Relaxed structures from a DFT study of the reaction CO2* → CO* + O* on Mo(110) precovered with 10.7 O per nm²

They can include metastable forms and reference structures, such as a clean host or a free molecule. Learned potentials proposed many of the starting structures, and made any amorphous part.

A slab (Mo64O12), relaxed in rev-vdW-DF2 with the first 32 atoms held:
76
Lattice="10.9074 0 0 -3.6358 10.2836 0 0 0 22.5" pbc="T T F"
Mo 0 0 6
Mo 2.727 0 6
Mo 5.454 0 6
Mo 8.181 0 6
Mo -0.909 2.571 6
Mo 1.818 2.571 6
Mo 4.545 2.571 6
Mo 7.272 2.571 6
Mo -1.818 5.142 6
Mo 0.909 5.142 6
Mo 3.636 5.142 6
Mo 6.363 5.142 6
Mo -2.727 7.713 6
Mo 0 7.713 6
Mo 2.727 7.713 6
Mo 5.454 7.713 6
Mo 0.909 1.285 8.226
Mo 3.636 1.285 8.226
Mo 6.363 1.285 8.226
Mo 9.089 1.285 8.226
Mo 0 3.856 8.226
Mo 2.727 3.856 8.226
Mo 5.454 3.856 8.226
Mo 8.181 3.856 8.226
Mo -0.909 6.427 8.226
Mo 1.818 6.427 8.226
Mo 4.545 6.427 8.226
Mo 7.272 6.427 8.226
Mo -1.818 8.998 8.226
Mo 0.909 8.998 8.226
Mo 3.636 8.998 8.226
Mo 6.363 8.998 8.226
Mo 10.905 0.002 10.433
Mo 5.444 7.701 10.416
Mo 2.71 0.036 10.477
Mo 5.43 0.019 10.47
Mo 1.823 2.608 10.453
Mo 4.552 2.57 10.478
Mo 7.256 2.568 10.475
Mo 9.982 2.571 10.486
Mo 6.34 5.122 10.456
Mo 0.874 5.186 10.487
Mo 3.624 5.157 10.461
Mo 9.042 5.172 10.493
Mo 2.704 7.739 10.464
Mo 8.127 7.736 10.458
Mo -0.068 7.764 10.501
Mo 4.552 10.273 10.501
Mo 4.379 6.407 12.641
Mo 3.634 8.934 12.583
Mo 9.17 1.221 12.662
Mo 6.386 1.263 12.741
Mo 3.62 1.394 12.738
Mo 0.931 1.594 12.701
Mo 5.365 3.85 12.732
Mo 8.174 3.83 12.741
Mo -0.061 4.024 12.662
Mo 2.672 3.953 12.72
Mo 7.018 6.304 12.661
Mo 1.656 6.483 12.664
Mo -1.195 6.639 12.743
Mo 6.343 8.837 12.667
Mo -1.87 9.302 12.687
Mo 0.867 9.042 12.762
O 10.68 0.195 13.687
O 8.1 7.746 13.693
O 7.906 2.128 13.866
O 5.078 2.211 13.934
O 6.8 4.763 13.918
O -1.377 4.888 13.864
O 1.317 4.895 13.875
O 4.063 4.899 13.915
O 0.358 7.403 13.873
O 2.403 9.832 13.862
O -0.459 10.028 13.924
O 2.281 2.341 13.952
